Relaxed point defects in IrInV2O8 (C2/m)

Each is one defect in a periodic cell, named by the atoms that it adds and removes. Nearby atoms may have rearranged, and its site needn't be the most stable one. Unless it was free, the lattice is the bulk crystal's, which may come from another functional.

N in place of one O atom (In6Ir6NO47V12, charge +1), loosely relaxed in r2SCAN:
72
Lattice="4.2174 -8.4645 -0.0024 -8.416 0 6.4935 -8.4538 0 -6.4838" pbc="T T T"
O -4.41 -7.132 -4.957
O -4.398 -4.165 -4.959
O -8.625 -1.33 -4.961
V -5.424 -5.648 -4.932
O -2.067 -8.46 -3.498
O -6.294 -5.642 -3.507
O -10.513 -2.819 -3.514
In -4.195 -8.46 -3.238
In -8.43 -5.635 -3.233
In -4.213 -2.837 -3.238
O -2.158 -5.624 -2.956
O -6.352 -2.824 -2.959
O -10.557 -0.007 -2.951
V -11.446 -5.643 -1.552
O -4.029 -7.13 -1.518
O -8.243 -6.988 -1.518
O 0.184 -6.995 -1.497
V -3.014 -5.64 -1.53
O -8.231 -4.323 -1.504
O -12.456 -4.153 -1.517
O -4.031 -4.156 -1.516
V -7.226 -2.822 -1.538
O -12.448 -1.493 -1.515
O -4.035 -1.493 -1.529
O -8.238 -1.337 -1.511
V -11.434 -0.005 -1.535
V -3.019 -0.009 -1.528
O -10.37 -5.637 -0.261
O -1.952 -5.642 -0.229
O -14.598 -2.826 -0.228
O -6.171 -2.824 -0.234
O -10.385 -0.001 -0.226
O -1.966 -0.012 -0.221
Ir -8.418 -5.695 0.048
Ir 0.013 -5.644 0.009
Ir -12.634 -2.826 0.01
Ir -4.208 -2.82 0.005
Ir -8.423 -0.001 0.007
Ir -0.001 -0.002 0.001
O -2.241 -8.461 0.24
O -6.457 -5.637 0.226
O -10.67 -2.838 0.234
O -2.244 -2.824 0.243
O -14.929 -0.001 0.243
O 1.975 -5.645 0.25
O -4.387 -7.13 1.533
O -0.179 -6.972 1.546
N -8.681 -6.927 1.462
V -5.39 -5.637 1.542
O -8.573 -4.29 1.529
O -0.17 -4.303 1.53
O -4.384 -4.154 1.539
V -9.611 -2.827 1.542
V -1.188 -2.821 1.545
O -12.821 -1.515 1.506
O -4.388 -1.478 1.533
O -8.605 -1.338 1.533
V -13.858 -0.025 1.546
V -1.192 -8.461 1.55
O -6.249 -5.641 2.962
O -10.491 -2.818 2.958
O -6.288 -0.003 2.971
In -4.196 -2.809 3.244
In -8.421 -5.685 3.254
In -8.425 -0.016 3.251
O -6.343 -8.454 3.538
O -2.129 -5.639 3.509
O -6.331 -2.823 3.534
O -3.985 -7.139 4.967
O -8.207 -4.328 4.953
V -7.208 -2.832 4.95
O -8.236 -1.353 4.967

N in place of one O atom (In6Ir6NO47V12, atomic moments summing to 0.8 μB), loosely relaxed in r2SCAN:
72
Lattice="4.2174 -8.4645 -0.0024 -8.416 0 6.4935 -8.4538 0 -6.4838" pbc="T T T"
O -4.418 -7.13 -4.961
O -4.411 -4.168 -4.957
O -8.638 -1.337 -4.952
V -5.434 -5.649 -4.936
O -2.085 -8.45 -3.502
O -6.307 -5.645 -3.511
O -10.527 -2.822 -3.509
In -4.203 -8.459 -3.242
In -8.441 -5.631 -3.233
In -4.223 -2.826 -3.245
O -2.173 -5.625 -2.957
O -6.36 -2.819 -2.969
O -10.565 -0.006 -2.952
V -11.459 -5.647 -1.556
O -4.047 -7.126 -1.522
O -8.254 -6.987 -1.524
O 0.171 -6.998 -1.501
V -3.031 -5.639 -1.532
O -8.247 -4.305 -1.529
O -12.474 -4.164 -1.532
O -4.05 -4.155 -1.524
V -7.237 -2.818 -1.548
O -12.464 -1.49 -1.522
O -4.044 -1.492 -1.531
O -8.252 -1.337 -1.52
V -11.447 -0.005 -1.536
V -3.028 -0.008 -1.534
O -10.395 -5.639 -0.259
O -1.968 -5.639 -0.232
O -14.616 -2.836 -0.238
O -6.186 -2.825 -0.239
O -10.399 -0.003 -0.228
O -1.978 -0.012 -0.228
Ir -8.437 -5.687 0.041
Ir -0.001 -5.644 0.005
Ir -12.648 -2.831 0.006
Ir -4.22 -2.82 0.003
Ir -8.434 0 0.008
Ir -0.008 -0.007 -0.002
O -2.25 -8.461 0.246
O -6.468 -5.634 0.239
O 1.965 -5.648 0.245
O -10.681 -2.832 0.243
O -2.253 -2.821 0.244
O -14.919 -0.007 0.229
O -4.397 -7.127 1.539
O -0.188 -6.972 1.546
N -8.661 -6.945 1.474
O -8.594 -4.292 1.53
O -0.176 -4.299 1.532
O -4.393 -4.156 1.539
V -9.626 -2.826 1.549
V -1.2 -2.821 1.549
O -12.82 -1.505 1.521
O -4.397 -1.479 1.536
O -8.613 -1.34 1.537
V -13.864 -0.019 1.541
V -1.2 -8.461 1.554
V -5.404 -5.638 1.55
O -6.257 -5.633 2.976
O -10.501 -2.822 2.972
O -6.296 -0.002 2.977
In -8.434 -5.701 3.243
In -4.208 -2.814 3.246
In -8.434 -0.014 3.251
O -6.349 -8.458 3.531
O -2.137 -5.647 3.504
O -6.344 -2.817 3.522
O -8.222 -4.332 4.941
V -7.222 -2.836 4.942
O -4.012 -7.133 4.955
O -8.248 -1.355 4.964
